Relaxed structures from a DFT study of an N vacancy in a stack of monoclinic HfO2(010) between TiN(001) electrodes

They can include metastable forms and reference structures, such as a clean host or a free molecule. Learned potentials proposed many of the starting structures, and made any amorphous part.

A periodic cell (Hf56N59O112Ti60), relaxed in r2SCAN:
287
Lattice="10.59 0 0 3.6134 10.0883 0 0.1023 0.1834 29.9502" pbc="T T T"
Ti 3.29 1.368 0.028
Ti 8.029 4.884 0.03
N 5.955 5.284 0.022
Ti 3.886 5.784 0.001
N 12.418 6.138 0.023
Ti 10.395 6.563 -0.002
Ti 6.277 7.393 0.024
Ti 8.645 9.074 0.012
N 6.576 9.461 0.016
N 9.409 0.23 0.061
Ti 7.376 0.639 0.051
N 5.306 1.073 0.082
Ti 9.696 2.342 0.071
Ti 5.705 3.162 0.057
Ti 1.474 4.094 0.068
N 10.707 8.651 0.066
Ti 4.477 9.823 0.069
Ti 12.693 8.232 0.163
Ti 9.424 0.26 2.149
N 7.372 0.664 2.139
N 3.264 1.49 2.09
Ti 1.205 1.91 2.09
N 9.741 2.353 2.119
Ti 7.691 2.775 2.122
N 5.635 3.181 2.111
Ti 3.58 3.612 2.068
N 1.521 4.016 2.113
Ti 10.062 4.461 2.112
N 8.002 4.867 2.107
Ti 5.951 5.29 2.109
N 3.893 5.7 2.097
Ti 12.416 6.106 2.14
N 10.367 6.547 2.125
Ti 8.313 6.963 2.108
N 6.267 7.373 2.103
Ti 4.22 7.782 2.096
N 12.734 8.224 2.129
N 8.62 9.062 2.132
Ti 6.582 9.468 2.123
N 4.51 9.894 2.116
Ti 5.314 1.065 2.163
Ti 10.654 8.643 2.169
N 9.432 0.239 4.232
Ti 3.256 1.503 4.227
N 1.206 1.92 4.196
Ti 9.742 2.347 4.225
N 7.685 2.766 4.24
Ti 5.625 3.193 4.214
N 3.575 3.598 4.218
Ti 1.521 4.022 4.21
N 10.056 4.447 4.245
Ti 8.002 4.858 4.24
N 5.945 5.28 4.229
Ti 3.895 5.692 4.236
N 12.424 6.121 4.246
N 8.315 6.957 4.246
Ti 6.258 7.376 4.242
N 4.203 7.795 4.209
Ti 12.736 8.224 4.24
N 6.566 9.479 4.24
Ti 4.517 9.895 4.213
Ti 7.378 0.667 4.274
N 5.319 1.078 4.254
Ti 10.363 6.541 4.266
N 10.678 8.647 4.267
Ti 8.623 9.051 4.273
Ti 9.429 0.246 6.322
Ti 5.316 1.119 6.308
N 3.261 1.501 6.334
Ti 1.226 1.931 6.28
N 9.742 2.341 6.323
Ti 3.576 3.59 6.346
N 1.523 4.019 6.334
Ti 5.932 5.236 6.347
N 3.89 5.693 6.336
N 6.255 7.368 6.335
Ti 4.2 7.787 6.314
N 12.74 8.232 6.331
N 4.514 9.902 6.313
N 7.376 0.671 6.372
Ti 7.656 2.764 6.358
N 5.618 3.178 6.39
Ti 10.052 4.438 6.388
N 7.992 4.857 6.353
Ti 12.424 6.123 6.358
N 10.37 6.541 6.354
Ti 8.323 6.958 6.389
Ti 10.672 8.655 6.392
N 8.623 9.069 6.354
Ti 6.583 9.491 6.368
Ti 7.508 0.729 8.426
Ti 3.134 1.547 8.399
N 1.215 1.926 8.367
Ti 9.794 2.308 8.374
Ti 1.545 3.995 8.396
Ti 7.958 4.785 8.409
Ti 3.886 5.679 8.402
Ti 10.403 6.541 8.391
Ti 6.199 7.338 8.384
N 4.2 7.799 8.396
Ti 12.791 8.277 8.378
Ti 8.607 8.994 8.368
Ti 4.501 9.901 8.368
N 9.475 0.242 8.478
N 7.626 2.74 8.476
N 3.544 3.569 8.498
N 8.337 6.936 8.544
N 6.596 9.476 8.539
Ti 5.584 3.298 8.629
N 10.053 4.432 8.581
N 5.925 5.263 8.567
N 12.434 6.161 8.556
N 10.675 8.687 8.555
O 3.255 1.333 10.421
O 9.938 2.251 10.479
O 3.842 5.623 10.507
O 6.382 7.309 10.51
O 4.523 9.896 10.46
O 7.733 0.642 10.551
O 5.254 3.351 10.62
O 12.098 4.243 10.608
O 7.979 4.914 10.604
O 12.648 8.352 10.569
O 10.441 6.577 10.689
Hf 8.342 6.892 10.721
O 8.576 8.974 10.719
Hf 10.641 8.961 10.711
Hf 6.434 9.496 10.745
Hf 10.002 4.149 10.768
Hf 12.622 6.307 10.865
Hf 9.713 0.334 11.166
Hf 5.712 5.25 11.278
Hf 3.228 3.065 11.351
O 5.25 6.674 12.615
O 1.691 2.658 12.69
O 9.716 4.202 12.806
O 4.127 4.271 12.823
O 10.983 9.016 12.793
O 6.297 9.342 12.821
O 9.331 1.396 12.925
O 4.206 1.716 12.873
O 6.757 4.297 12.9
O 12.575 6.168 12.862
O 8.526 6.817 12.863
O 3.343 9.117 12.861
Hf 10.748 2.725 13.848
Hf 4.816 8.079 13.791
Hf 5.447 3.026 13.869
Hf 9.909 7.831 13.996
Hf 8.249 5.02 14.131
Hf 3.755 0.287 14.246
Hf 2.906 5.191 14.303
Hf 12.703 9.972 14.292
O 5.571 1.193 14.884
O 9.987 6.12 14.93
O 10.763 1.04 14.986
O 4.494 6.275 15.022
O 1.511 3.814 15.22
O 8.595 8.848 15.15
O 4.217 3.73 15.39
O 9.444 3.712 15.373
O 6.839 3.765 15.35
O 11.253 8.746 15.381
O 5.994 8.879 15.353
O 3.33 8.727 15.469
O 7.302 6.256 15.586
O 8.181 1.144 15.716
O 2.826 1.255 15.675
O 12.576 6.21 15.814
Hf 6.467 0.154 16.391
Hf 10.891 5.114 16.434
Hf 5.599 5.2 16.377
Hf 4.734 10.166 16.477
Hf 8.176 2.883 16.843
Hf 7.325 7.921 16.808
Hf 2.881 2.921 16.873
Hf 12.626 7.907 16.919
O 6.444 1.837 17.517
O 1.155 1.856 17.513
O 5.639 6.902 17.513
O 10.872 6.86 17.544
O 8.758 9.3 17.778
O 4.315 4.302 17.882
O 9.6 4.263 17.893
O 3.472 9.326 17.945
O 1.667 4.283 17.958
O 6.956 4.293 17.96
O 6.132 9.332 17.964
O 11.399 9.326 17.995
O 3.804 1.848 18.314
O 8.241 6.871 18.309
O 9.075 1.829 18.351
O 2.963 6.876 18.383
Hf 5.547 2.919 19.006
Hf 10.815 2.89 19.018
Hf 4.701 7.929 19.035
Hf 9.962 7.935 18.996
Hf 8.239 5.128 19.442
Hf 7.402 10.2 19.427
Hf 2.963 5.139 19.463
Hf 12.678 10.193 19.46
O 5.536 1.164 20.097
O 10.811 1.159 20.091
O 4.7 6.186 20.102
O 9.969 6.205 20.112
O 6.833 3.744 20.476
O 1.533 3.76 20.459
O 5.963 8.819 20.463
O 8.608 8.818 20.53
O 11.249 8.798 20.5
O 9.466 3.742 20.557
O 4.19 3.755 20.573
O 3.321 8.804 20.567
O 2.888 1.155 20.904
O 7.308 6.205 20.89
O 12.652 6.203 20.949
O 8.171 1.151 20.974
Hf 1.125 0.153 21.591
Hf 5.622 5.141 21.608
Hf 10.9 5.147 21.576
Hf 10.043 10.218 21.612
Hf 2.904 2.853 22.049
Hf 7.317 7.921 21.995
Hf 12.63 7.944 22.031
Hf 8.232 2.859 22.113
O 1.162 1.872 22.681
O 10.933 6.838 22.744
O 5.583 6.889 22.701
O 6.465 1.803 22.822
O 9.613 4.349 23.028
O 1.753 4.265 23.096
O 4.323 4.287 23.108
O 6.948 4.253 23.104
O 6.128 9.344 23.072
O 8.733 9.345 23.083
O 11.409 9.312 23.122
O 3.451 9.405 23.055
O 8.254 6.863 23.431
O 9.276 1.835 23.546
O 3.742 1.834 23.604
O 2.954 6.968 23.589
Hf 10.887 3.053 24.213
Hf 9.944 7.907 24.168
Hf 4.711 8.111 24.166
Hf 5.468 2.905 24.274
Hf 3.005 5.216 24.551
Hf 8.175 5.156 24.6
Hf 7.345 10.075 24.632
Hf 12.621 10.109 24.656
O 5.204 1.25 25.526
O 11.862 4.801 25.463
O 4.73 6.555 25.526
O 0.912 1.84 25.636
O 9.375 3.78 25.626
O 6.799 3.915 25.606
O 9.621 6.352 25.579
O 8.56 8.72 25.593
O 11.153 8.881 25.57
O 5.867 9.065 25.613
O 4.136 3.956 25.719
O 3.301 8.866 25.692
O 7.979 1.348 25.77
Hf 10.003 10.149 26.626
Hf 6.032 5.43 26.918
Hf 10.523 4.859 27.051
Hf 7.91 2.86 27.223
Hf 8.493 7.269 27.239
Hf 4.557 8.119 27.231
Hf 1.161 1.82 27.627
O 8.128 5.061 27.73
O 3.186 1.808 27.798
Hf 3.716 3.737 27.778
O 4.118 5.918 27.848
O 6.432 7.357 27.752
O 9.875 2.794 27.882
O 5.834 3.51 27.889
O 1.64 4.029 27.881
O 10.383 6.649 27.929
O 4.499 9.982 27.935
O 8.904 9.157 27.984
O 7.324 1.077 28.061
N 4.278 7.985 29.753
N 1.287 2.056 29.891
N 7.804 2.966 29.899
N 3.687 3.779 29.89
N 10.163 4.644 29.941
N 8.415 7.15 29.87

A periodic cell (Hf56N59O112Ti60), relaxed in r2SCAN:
287
Lattice="10.59 0 0 3.6134 10.0883 0 0.1023 0.1834 29.9502" pbc="T T T"
Ti 3.295 1.389 0.046
N 10.064 4.479 0.011
Ti 8.03 4.901 0.045
N 5.959 5.304 0.045
Ti 3.891 5.807 0.016
N 12.421 6.159 0.039
Ti 10.397 6.58 0.009
Ti 6.282 7.411 0.042
Ti 8.65 9.096 0.024
N 6.58 9.479 0.031
N 9.415 0.248 0.08
Ti 7.376 0.663 0.066
N 5.31 1.092 0.09
Ti 9.7 2.362 0.089
Ti 5.708 3.18 0.074
Ti 1.478 4.115 0.083
N 10.711 8.668 0.081
Ti 4.48 9.841 0.087
Ti 12.699 8.251 0.18
N 3.268 1.512 2.106
Ti 1.212 1.932 2.111
N 9.747 2.374 2.136
Ti 7.695 2.797 2.142
N 5.64 3.204 2.129
Ti 3.585 3.635 2.083
N 1.525 4.038 2.13
Ti 10.067 4.484 2.131
N 8.007 4.891 2.123
Ti 5.955 5.311 2.13
N 3.898 5.722 2.115
N 10.372 6.57 2.142
Ti 8.319 6.987 2.128
N 6.272 7.395 2.12
Ti 4.225 7.805 2.114
N 12.738 8.247 2.148
N 8.625 9.083 2.147
Ti 6.588 9.49 2.14
N 4.514 9.917 2.134
Ti 9.428 0.283 2.168
N 7.379 0.685 2.155
Ti 5.318 1.088 2.18
Ti 12.421 6.128 2.158
Ti 10.658 8.665 2.183
Ti 3.262 1.526 4.23
N 1.214 1.944 4.219
Ti 9.752 2.372 4.244
Ti 5.633 3.223 4.229
N 3.581 3.623 4.238
Ti 1.527 4.048 4.228
N 4.208 7.82 4.232
Ti 4.517 9.922 4.233
N 9.438 0.264 4.254
Ti 7.39 0.69 4.285
N 5.326 1.106 4.265
N 7.692 2.792 4.256
N 10.062 4.472 4.264
Ti 8.008 4.889 4.265
N 5.95 5.305 4.252
Ti 3.899 5.716 4.259
N 12.43 6.146 4.265
Ti 10.368 6.568 4.291
N 8.319 6.984 4.266
Ti 6.262 7.396 4.261
Ti 12.742 8.25 4.265
N 10.684 8.672 4.285
Ti 8.629 9.072 4.283
N 6.572 9.504 4.26
Ti 5.322 1.124 6.322
N 3.272 1.522 6.348
Ti 1.237 1.959 6.309
N 9.75 2.371 6.34
Ti 4.212 7.82 6.34
N 4.522 9.931 6.338
Ti 9.446 0.273 6.352
N 7.385 0.696 6.389
Ti 7.668 2.795 6.366
N 5.627 3.202 6.411
Ti 3.581 3.61 6.372
N 1.53 4.047 6.356
Ti 10.062 4.473 6.411
N 7.997 4.887 6.375
Ti 5.938 5.279 6.375
N 3.895 5.723 6.358
Ti 12.428 6.149 6.383
N 10.375 6.571 6.375
Ti 8.325 6.995 6.42
N 6.26 7.397 6.361
N 12.748 8.258 6.353
Ti 10.674 8.679 6.421
N 8.629 9.102 6.369
Ti 6.586 9.518 6.398
Ti 7.49 0.796 8.442
Ti 3.184 1.572 8.422
N 1.234 1.954 8.409
Ti 9.812 2.326 8.394
Ti 1.551 4.017 8.421
Ti 7.945 4.816 8.428
Ti 3.902 5.701 8.423
Ti 10.412 6.558 8.407
Ti 6.189 7.378 8.424
N 4.207 7.837 8.418
Ti 12.821 8.298 8.396
Ti 8.61 9.085 8.393
Ti 4.499 9.96 8.399
N 9.469 0.276 8.521
O 5.34 1.103 8.45
N 7.664 2.796 8.472
N 3.542 3.593 8.529
Ti 5.581 3.261 8.612
N 10.053 4.467 8.593
N 5.93 5.285 8.616
N 12.437 6.187 8.577
N 8.342 6.996 8.575
N 10.674 8.721 8.576
N 6.585 9.526 8.572
O 9.908 2.294 10.492
O 3.863 5.687 10.5
O 6.38 7.401 10.518
O 4.554 9.97 10.491
O 7.706 0.656 10.564
O 5.211 3.322 10.628
O 12.108 4.248 10.633
O 7.971 4.961 10.614
O 12.666 8.365 10.578
O 10.437 6.598 10.707
Hf 8.309 6.951 10.744
O 8.596 9.041 10.726
Hf 10.662 8.953 10.724
Hf 9.998 4.197 10.77
Hf 6.461 9.619 10.755
Hf 12.637 6.313 10.877
Hf 9.709 0.365 11.153
Hf 5.714 5.219 11.238
Hf 3.185 2.955 11.287
O 1.657 2.49 12.602
O 5.269 6.613 12.613
O 4.2 1.618 12.77
O 4.057 4.19 12.805
O 9.727 4.194 12.809
O 11.001 9.003 12.81
O 3.35 9.115 12.845
O 6.284 9.307 12.813
O 9.303 1.384 12.921
O 6.74 4.25 12.874
O 12.583 6.193 12.876
O 8.512 6.812 12.869
Hf 10.75 2.684 13.815
Hf 5.414 2.988 13.815
Hf 4.814 8.049 13.757
Hf 9.909 7.803 13.995
Hf 8.232 4.986 14.12
Hf 3.738 0.244 14.229
Hf 2.913 5.18 14.29
Hf 12.686 9.938 14.272
O 5.541 1.171 14.853
O 9.973 6.093 14.924
O 10.741 1.022 14.98
O 4.493 6.253 15.013
O 8.587 8.823 15.141
O 1.505 3.788 15.166
O 6.821 3.733 15.318
O 5.982 8.85 15.336
O 4.213 3.7 15.374
O 9.431 3.683 15.359
O 11.241 8.717 15.383
O 3.317 8.7 15.452
O 2.81 1.231 15.648
O 7.297 6.223 15.578
O 8.159 1.115 15.698
O 12.572 6.176 15.815
Hf 6.448 0.136 16.372
Hf 10.885 5.084 16.416
Hf 5.593 5.165 16.359
Hf 4.72 10.14 16.457
Hf 8.165 2.856 16.823
Hf 7.313 7.892 16.799
Hf 2.878 2.892 16.855
Hf 12.615 7.882 16.908
O 1.148 1.831 17.496
O 6.428 1.816 17.5
O 10.861 6.831 17.534
O 5.631 6.874 17.503
O 8.747 9.277 17.767
O 9.595 4.24 17.882
O 1.664 4.254 17.938
O 4.309 4.278 17.871
O 6.951 4.266 17.945
O 3.462 9.303 17.932
O 6.122 9.308 17.951
O 11.387 9.304 17.987
O 3.797 1.824 18.299
O 9.066 1.807 18.336
O 8.233 6.85 18.302
O 2.954 6.856 18.378
Hf 5.54 2.899 18.995
Hf 10.809 2.869 19.003
Hf 4.694 7.908 19.023
Hf 9.956 7.915 18.984
Hf 8.234 5.106 19.431
Hf 7.394 10.178 19.416
Hf 12.669 10.173 19.449
Hf 2.957 5.118 19.451
O 5.53 1.146 20.087
O 10.805 1.141 20.081
O 4.695 6.166 20.093
O 9.963 6.186 20.105
O 1.526 3.744 20.447
O 6.826 3.728 20.466
O 9.461 3.723 20.549
O 5.956 8.802 20.453
O 8.603 8.801 20.523
O 11.243 8.782 20.494
O 4.184 3.736 20.565
O 3.316 8.787 20.558
O 2.883 1.139 20.896
O 7.306 6.187 20.885
O 12.649 6.184 20.944
O 8.168 1.136 20.967
Hf 1.12 0.139 21.582
Hf 5.618 5.127 21.6
Hf 10.895 5.133 21.568
Hf 10.039 10.205 21.604
Hf 2.9 2.837 22.043
Hf 7.314 7.905 21.988
Hf 12.626 7.929 22.024
Hf 8.229 2.845 22.108
O 1.159 1.856 22.678
O 10.929 6.825 22.74
O 5.579 6.876 22.695
O 6.462 1.791 22.818
O 9.611 4.338 23.024
O 3.448 9.393 23.049
O 1.751 4.249 23.094
O 6.947 4.241 23.103
O 4.321 4.275 23.104
O 6.128 9.331 23.067
O 8.732 9.335 23.079
O 11.407 9.299 23.119
O 8.252 6.857 23.43
O 9.274 1.825 23.546
O 3.742 1.825 23.601
O 2.952 6.959 23.588
Hf 10.886 3.044 24.213
Hf 9.944 7.902 24.166
Hf 4.71 8.102 24.161
Hf 5.468 2.899 24.273
Hf 3.005 5.206 24.546
Hf 8.175 5.149 24.598
Hf 7.348 10.067 24.626
Hf 12.617 10.101 24.654
O 5.205 1.246 25.526
O 11.863 4.801 25.462
O 4.732 6.553 25.525
O 0.92 1.849 25.646
O 9.377 3.778 25.628
O 6.8 3.91 25.608
O 9.622 6.35 25.581
O 8.563 8.718 25.595
O 11.15 8.879 25.57
O 5.867 9.063 25.611
O 4.14 3.958 25.724
O 3.304 8.868 25.69
O 7.988 1.344 25.779
Hf 10.007 10.151 26.632
Hf 6.033 5.436 26.915
Hf 10.527 4.866 27.049
Hf 7.914 2.866 27.229
Hf 8.495 7.273 27.241
Hf 4.566 8.132 27.229
Hf 1.166 1.832 27.639
O 8.13 5.069 27.737
O 3.188 1.827 27.815
Hf 3.719 3.755 27.789
O 6.436 7.364 27.757
O 9.879 2.809 27.893
O 5.838 3.527 27.901
O 1.643 4.047 27.891
O 4.125 5.937 27.857
O 10.384 6.654 27.937
O 4.505 9.992 27.945
O 8.908 9.161 27.992
O 7.323 1.089 28.069
N 4.283 8.003 29.776
N 1.289 2.075 29.906
N 7.808 2.984 29.915
N 3.69 3.801 29.904
N 8.42 7.166 29.889
